Relaxed surfaces of Bi2O3 (Pa-3)

Miller indices refer to the conventional cell with roughly a = 11.3 Å. A slab's termination, or an adsorbate's site, needn't be the most stable one. Unless it was free, the lattice is the bulk crystal's, which may come from another functional.

A (110) slab (64 Bi and 96 O atoms), relaxed in r2SCAN:
160
Lattice="11.3379 0 0 0 16.0342 0 0 0 34.2917" pbc="T T F"
Bi 3.04 15.842 7.565
O 4.384 1.351 7.772
O 4.306 14.298 8.009
Bi 5.768 6.207 9.13
Bi 5.803 1.772 9.227
Bi 5.813 9.942 9.275
O 4.332 8.484 9.423
O 6.611 15.889 9.45
O 2.178 16.03 9.422
Bi 5.691 13.874 9.502
O 7.079 4.66 9.567
O 7.088 7.716 9.595
O 4.546 11.582 9.773
O 4.437 1.678 10.854
Bi 2.931 8.051 10.92
O 4.737 6.007 10.968
Bi 8.412 4.228 11.13
O 2.116 9.961 11.064
Bi 2.925 11.912 11.083
O 4.333 14.31 11.06
O 6.571 9.987 11.193
Bi 8.344 15.895 11.173
Bi 3.005 0.148 11.331
Bi 2.693 3.972 11.282
Bi 8.362 8.155 11.321
O 9.146 6.164 11.517
O 7.291 1.635 11.597
O 1.23 5.41 11.629
O 7.143 14.337 11.73
O 1.677 2.238 11.925
O 6.899 4.402 12.585
O 4.145 8.3 12.647
O 6.951 7.712 12.811
O 4.066 11.448 12.789
Bi 5.476 6.009 12.949
Bi 5.814 2.022 13.056
Bi 11.155 5.872 13.123
Bi 5.571 9.82 13.128
Bi 11.187 10.247 13.091
O 4.891 0.071 13.248
O 10.378 3.923 13.154
O 3.617 4.295 13.154
Bi 5.582 14.127 13.204
O 9.233 15.839 13.18
Bi 11.031 13.981 13.276
Bi 0.064 1.946 13.365
O 1.287 12.422 13.385
O 9.731 8.682 13.453
O 9.845 11.738 13.593
O 1.053 15.604 13.758
O 7.247 1.694 14.648
O 1.335 5.7 14.775
O 3.506 13.949 14.82
O 1.456 2.381 14.881
O 0.853 9.96 14.922
Bi 2.706 11.967 14.852
O 6.898 14.647 14.945
Bi 8.612 3.816 15.124
Bi 8.551 8.078 15.128
Bi 2.672 15.892 15.13
Bi 8.49 0.017 15.167
Bi 2.711 4.189 15.208
Bi 2.927 7.969 15.21
O 10.326 13.978 15.225
Bi 8.563 12.071 15.319
O 4.56 9.323 15.447
O 7.725 10.032 15.397
O 9.85 5.6 15.507
O 10.013 2.338 15.566
O 4.116 6.282 15.751
O 10.137 8.362 16.538
O 1.392 12.263 16.628
O 1.533 15.328 16.823
Bi 0.155 10.035 16.932
O 9.913 11.576 16.85
Bi 11.257 6.089 16.95
O 0.972 4.117 17.129
O 2.124 8.33 17.14
Bi 5.872 9.856 17.104
Bi 5.746 14.283 17.075
Bi 0.203 2.169 17.187
O 7.793 3.696 17.151
O 6.641 7.909 17.163
Bi 0.077 13.776 17.216
Bi 5.588 5.937 17.342
O 4.244 0.449 17.442
Bi 5.824 1.991 17.36
O 7.202 12.732 17.469
O 7.061 15.797 17.664
O 4.468 3.664 17.753
O 9.785 5.744 18.54
O 4.344 9.687 18.726
O 10.229 2.702 18.845
O 4.181 6.426 18.784
O 2.056 1.993 18.895
Bi 2.894 15.989 18.973
Bi 8.596 4.057 19.081
Bi 8.38 7.836 19.083
Bi 2.821 12.009 19.125
O 4.658 14.081 19.067
Bi 2.882 3.948 19.164
Bi 2.943 8.209 19.167
Bi 8.341 12.168 19.162
O 1.23 13.413 19.346
Bi 8.375 0.059 19.44
O 6.522 2.066 19.37
O 7.125 9.645 19.411
O 7.004 6.326 19.517
O 9.175 14.111 19.472
O 1.578 10.332 19.644
O 6.722 12.456 20.534
O 4.176 0.288 20.699
O 4.063 3.344 20.838
Bi 5.733 10.079 20.927
O 6.956 15.638 20.907
O 10.56 11.954 21.044
Bi 5.362 14.079 21.016
O 9.286 7.73 21.137
O 4.709 8.102 21.138
O 3.564 12.221 21.111
Bi 11.251 13.933 21.088
Bi 5.518 1.779 21.201
Bi 11.24 2.205 21.163
Bi 5.486 6.153 21.168
Bi 0.145 10.004 21.235
Bi 11.145 6.017 21.342
O 9.734 0.578 21.503
O 1.282 4.313 21.481
O 9.814 3.726 21.645
O 1.23 7.624 21.706
O 7.345 9.787 22.366
O 1.474 13.723 22.562
O 6.899 6.615 22.663
O 1.622 10.391 22.695
O 3.477 5.862 22.774
Bi 2.693 3.87 22.97
Bi 8.362 8.053 23.01
Bi 8.674 11.878 22.96
O 0.902 2.038 23.098
Bi 2.675 12.165 23.119
Bi 8.594 0.113 23.209
O 7.785 2.065 23.228
Bi 2.743 7.798 23.161
O 10.002 13.75 23.232
O 10.406 6.019 23.324
Bi 8.599 3.975 23.371
O 10.106 10.348 23.438
O 10.215 0.444 24.519
O 1.419 4.309 24.697
O 1.41 7.366 24.724
O 0.942 12.17 24.842
Bi 0.022 14.185 24.79
O 10.001 3.542 24.868
O 7.847 12.029 24.87
Bi 0.144 2.084 25.017
Bi 0.134 10.253 25.065
Bi 0.099 5.819 25.162
O 9.975 13.761 26.282
O 10.053 10.675 26.519
Bi 8.709 12.218 26.726
